Relaxed crystal structures

Cs2In2SiSe6 (I4/mcm), relaxed in HSE06:
{"group": "I4/mcm", "cell": {"a": 9.018, "c": 19.712}, "sites": [["Cs", "8f", 0, 0, 0.1107], ["In", "8g", 0, 0.5, 0.0845], ["Si", "4b", 0, 0.5, 0.25], ["Se", "8h", 0.1561, 0.6561, 0], ["Se", "16l", 0.3574, 0.8574, 0.1794]]}

In2B3N3Se3 (P2), relaxed in HSE06:
{"group": "P2", "cell": {"a": 14.994, "b": 4.294, "c": 18.393, "beta": 98.41}, "sites": [["In", "2e", 0.3348, 0, 0.6906], ["In", "2e", 0.5294, 0.5003, 0.7063], ["In", "2e", 0.7621, 0.5002, 0.6644], ["In", "2e", 0.7529, 0, 0.5066], ["Se", "2e", 0.4808, 0.0003, 0.6235], ["Se", "2e", 0.6572, 0.4999, 0.5341], ["Se", "2e", 0.1822, 0.0014, 0.6123], ["Se", "2e", 0.6861, 0.4992, 0.7778], ["Se", "2e", 0.3834, 0.5, 0.7741], ["Se", "2e", 0.8587, 0.0002, 0.6368], ["B", "1a", 0, 0.1707, 0], ["B", "2e", 0.0833, 0.6707, -0.0003], ["B", "2e", 0.1666, 0.1707, -0.0006], ["B", "2e", 0.2499, 0.6708, -0.0006], ["B", "2e", 0.3332, 0.1708, -0.0005], ["B", "2e", 0.4166, 0.6707, -0.0004], ["B", "1c", 0.5, 0.1707, 0], ["N", "1a", 0, 0.5046, 0], ["N", "2e", 0.0833, 1.0046, -0.0003], ["N", "2e", 0.1666, 0.5046, -0.0006], ["N", "2e", 0.2498, 1.0046, -0.0009], ["N", "2e", 0.3332, 0.5046, -0.0006], ["N", "2e", 0.4166, 1.0046, -0.0003], ["N", "1c", 0.5, 0.5046, 0]]}

In2(CN2)3 (R-3c), relaxed in HSE06:
{"group": "R-3c", "cell": {"a": 6.121, "c": 28.794}, "sites": [["In", "12c", 0, 0, 0.3365], ["C", "18e", 0.3013, 0, 0.25], ["N", "36f", 0.2651, -0.0632, 0.2906]]}

Cs4In5TaSe12 (I-42m), relaxed in HSE06:
{"group": "I-42m", "cell": {"a": 9.086, "c": 20.08}, "sites": [["Cs", "8h", 0, 0.5, 0.1451], ["Ta", "2a", 0, 0, 0], ["In", "2b", 0, 0, 0.5], ["In", "4e", 0, 0, 0.1632], ["In", "4e", 0, 0, 0.3304], ["Se", "8i", 0.1511, 0.1511, 0.0708], ["Se", "8i", 0.1545, 0.1545, 0.757], ["Se", "8i", 0.1523, 0.1523, 0.4144]]}
